Relaxed crystal structures

Ce2Co2Zn (Cmce), relaxed in r2SCAN:
{"group": "Cmce", "cell": {"a": 5.447, "b": 10.683, "c": 6.315}, "sites": [["Ce", "8f", 0, 0.1527, 0.4377], ["Co", "8e", 0.25, 0.3732, 0.25], ["Zn", "4a", 0, 0, 0]]}

CoZnAl2 (P42/mnm), relaxed in r2SCAN:
{"group": "P4_2/mnm", "cell": {"a": 6.27, "c": 6.04}, "sites": [["Co", "4f", 0.3524, 0.3524, 0], ["Zn", "4c", 0, 0.5, 0], ["Al", "8j", 0.1603, 0.1603, 0.2622]]}

CoZnAl2 (P42nm), relaxed in r2SCAN:
{"group": "P4_2nm", "cell": {"a": 6.162, "c": 6.359}, "sites": [["Co", "4c", 0.3496, 0.3496, 0.005], ["Al", "4b", 0, 0.5, 0.0029], ["Zn", "4c", 0.1532, 0.1532, 0.2589], ["Al", "4c", 0.1599, 0.1599, 0.7396]]}

CoZnAl2 (P21/c), no spin, relaxed in r2SCAN:
{"group": "P2_1/n", "cell": {"a": 6.154, "b": 6.157, "c": 6.368, "beta": 92.2}, "sites": [["Co", "4e", 0.349, 0.3488, -0.0082], ["Al", "2c", 0, 0.5, 0], ["Al", "2b", 0, 0.5, 0.5], ["Zn", "4e", 0.1583, 0.1599, 0.2572], ["Al", "4e", 0.155, 0.1541, 0.7366]]}

CoZnAl (Fdd2), relaxed in r2SCAN:
{"group": "Fdd2", "cell": {"a": 4.602, "b": 8.462, "c": 7.644}, "sites": [["Co", "8a", 0, 0, 0], ["Al", "8a", 0, 0, 0.3253], ["Zn", "8a", 0, 0, 0.6716]]}

ZnCo2S4 (C2/m), relaxed in r2SCAN:
{"group": "I2/m", "cell": {"a": 5.824, "b": 3.387, "c": 11.145, "beta": 88.04}, "sites": [["Zn", "2a", 0, 0, 0], ["Co", "4i", -0.009, 0, 0.2571], ["S", "4i", 0.3316, 0, 0.3551], ["S", "4i", 0.3221, 0, 0.8562]]}

ZnCo2Se4 (Fd-3m), relaxed in r2SCAN:
{"group": "Fd-3m", "origin": 2, "cell": {"a": 10.116}, "sites": [["Zn", "8a", 0.125, 0.125, 0.125], ["Co", "16d", 0.5, 0.5, 0.5], ["Se", "32e", 0.2644, 0.2644, 0.2644]]}

ZnCo2Se4 (C2/m), relaxed in r2SCAN:
{"group": "I2/m", "cell": {"a": 6.243, "b": 3.582, "c": 11.312, "beta": 90.35}, "sites": [["Zn", "2a", 0, 0, 0], ["Co", "4i", -0.0101, 0, 0.2522], ["Se", "4i", 0.3301, 0, 0.3603], ["Se", "4i", 0.3358, 0, 0.8577]]}

ZnCo2Se4 (P-3m1), relaxed in r2SCAN:
{"group": "P-3m1", "cell": {"a": 7.096, "c": 6.47}, "sites": [["Zn", "2d", "1/3", "2/3", 0.4449], ["Co", "1a", 0, 0, 0], ["Co", "3e", 0.5, 0, 0], ["Se", "6i", 0.1733, 0.8267, 0.2048], ["Se", "2d", "1/3", "2/3", 0.814]]}

CoZnAl2 (P4/mmm), relaxed in r2SCAN:
{"group": "P4/mmm", "cell": {"a": 2.971, "c": 5.886}, "sites": [["Co", "1a", 0, 0, 0], ["Zn", "1b", 0, 0, 0.5], ["Al", "2h", 0.5, 0.5, 0.2258]]}

CoZnAl2 (P4/mmm), relaxed in r2SCAN:
{"group": "P4/mmm", "cell": {"a": 2.756, "c": 14.069}, "sites": [["Al", "1c", 0.5, 0.5, 0], ["Co", "2g", 0, 0, 0.1053], ["Al", "2h", 0.5, 0.5, 0.2095], ["Zn", "2g", 0, 0, 0.3563], ["Al", "1d", 0.5, 0.5, 0.5]]}
